Relaxed surfaces of ScTaAl2 (I4/mmm)

Miller indices refer to the conventional cell with roughly a = 4.1 Å, c = 8.4 Å. A slab's termination, or an adsorbate's site, needn't be the most stable one. Unless it was free, the lattice is the bulk crystal's, which may come from another functional.

A (112) slab (14 Al, 7 Sc and 7 Ta atoms), relaxed in r2SCAN:
28
Lattice="5.0391 0 0 0 5.8406 0 0 0 29.1794" pbc="T T F"
Sc 0.022 0 7.334
Al 2.509 1.558 7.457
Al 2.509 4.283 7.457
Ta 0.024 2.92 7.556
Ta 3.352 0 9.779
Al 0.826 1.453 9.797
Al 0.826 4.388 9.797
Sc 3.354 2.92 9.9
Sc 1.645 0 12.177
Al 4.166 1.442 12.221
Ta 1.639 2.92 12.226
Al 4.166 4.399 12.221
Ta 5.001 0 14.59
Al 2.481 1.449 14.59
Sc 5.001 2.92 14.59
Al 2.481 4.392 14.59
Sc 3.318 0 17.002
Al 0.797 1.442 16.958
Ta 3.324 2.92 16.953
Al 0.797 4.399 16.958
Sc 1.609 2.92 19.28
Ta 1.611 0 19.4
Al 4.137 1.453 19.383
Al 4.137 4.388 19.383
Ta 4.939 2.92 21.623
Al 2.454 1.558 21.722
Al 2.454 4.283 21.722
Sc 4.941 0 21.845

A (100) slab (14 Al, 7 Sc and 7 Ta atoms), relaxed in r2SCAN:
28
Lattice="4.1299 0 0 0 8.2132 0 0 0 27.2898" pbc="T T F"
Sc 0 0 7.329
Al 2.065 2.171 7.525
Ta 0 4.107 7.53
Al 2.065 6.042 7.525
Ta 2.065 0 9.441
Al 0 2.055 9.457
Al 0 6.158 9.457
Sc 2.065 4.107 9.611
Sc 0 0 11.551
Al 2.065 2.035 11.583
Ta 0 4.107 11.61
Al 2.065 6.178 11.583
Ta 2.065 0 13.645
Al 0 2.038 13.645
Sc 2.065 4.107 13.645
Al 0 6.175 13.645
Sc 0 0 15.739
Al 2.065 2.035 15.707
Ta 0 4.107 15.68
Al 2.065 6.178 15.707
Sc 2.065 4.107 17.679
Ta 2.065 0 17.849
Al 0 2.055 17.833
Al 0 6.158 17.833
Al 2.065 2.171 19.765
Ta 0 4.107 19.759
Al 2.065 6.042 19.765
Sc 0 0 19.961

A (101) slab (16 Al, 8 Sc and 8 Ta atoms), relaxed in r2SCAN:
32
Lattice="4.1299 0 0 0 9.1931 0 0 0 29.6588" pbc="T T F"
Sc 0 0.043 7.502
Al 2.065 1.867 8.479
Al 0 6.402 8.473
Ta 0 3.679 9.236
Ta 2.065 8.317 9.32
Al 2.065 5.491 10.111
Al 0 0.943 10.217
Sc 2.065 2.772 11.17
Sc 0 7.378 11.157
Al 0 4.598 11.997
Al 2.065 9.185 12.09
Ta 0 1.812 13.004
Ta 2.065 6.409 12.973
Al 2.065 3.649 13.904
Al 0 8.248 13.926
Sc 0 5.462 14.798
Sc 2.065 0.906 14.861
Al 2.065 7.313 15.733
Al 0 2.72 15.755
Ta 2.065 4.556 16.654
Ta 0 9.153 16.686
Al 0 6.377 17.568
Al 2.065 1.77 17.662
Sc 0 3.596 18.489
Sc 2.065 8.183 18.502
Al 2.065 5.426 19.442
Al 0 0.877 19.548
Ta 0 7.244 20.339
Ta 2.065 2.689 20.423
Al 0 4.501 21.18
Al 2.065 9.16 21.186
Sc 2.065 6.326 22.157

A (213) slab (28 Al, 14 Sc and 14 Ta atoms), relaxed in r2SCAN:
56
Lattice="9.2348 0 0 -1.847 9.9075 0 0 0 25.6178" pbc="T T F"
Sc 7.308 9.885 7.526
Al 0.925 2.751 7.957
Al -0.003 7.754 7.989
Ta 2.641 0.502 8.311
Ta 1.666 5.451 8.371
Al 3.532 3.267 8.574
Al 2.613 8.178 8.556
Sc 5.56 1.015 8.828
Sc 4.623 5.983 8.804
Al 6.536 3.816 9.362
Al 5.579 8.707 9.449
Ta 7.402 6.497 9.736
Ta 8.299 1.506 9.802
Al -0.074 4.264 10.082
Al -0.947 9.228 10.181
Sc 1.823 2.043 10.606
Sc 0.895 6.974 10.624
Al 2.793 4.791 10.826
Al 1.863 9.742 10.841
Ta 4.651 2.554 11.196
Ta 3.714 7.52 11.213
Al 6.454 0.352 11.621
Al 5.55 5.315 11.581
Sc 7.38 3.096 12.074
Sc 6.448 8.057 12.128
Al -0.054 0.872 12.434
Al -1.001 5.82 12.407
Ta 0.914 3.626 12.79
Ta 0.01 8.558 12.828
Al 2.825 1.405 13.184
Al 1.925 6.365 13.211
Sc 3.71 4.127 13.49
Sc 2.779 9.088 13.544
Al 5.552 1.924 13.997
Al 4.608 6.869 14.037
Ta 6.444 4.664 14.405
Ta 5.508 9.631 14.422
Al 8.296 2.442 14.777
Al 7.365 7.393 14.792
Sc 0.947 0.234 15.011
Sc 0.029 5.21 14.993
Al 1.87 2.957 15.437
Al 0.997 7.92 15.536
Ta 3.706 0.77 15.816
Ta 2.757 5.687 15.882
Al 4.58 3.477 16.169
Al 3.622 8.368 16.256
Sc 6.445 1.262 16.79
Sc 5.535 6.201 16.814
Al 6.626 8.917 17.044
Al 7.545 4.007 17.061
Ta -0.743 6.733 17.247
Ta 0.13 1.775 17.307
Al 0.927 4.43 17.628
Al -0.002 9.433 17.661
Sc 2.85 2.3 18.092
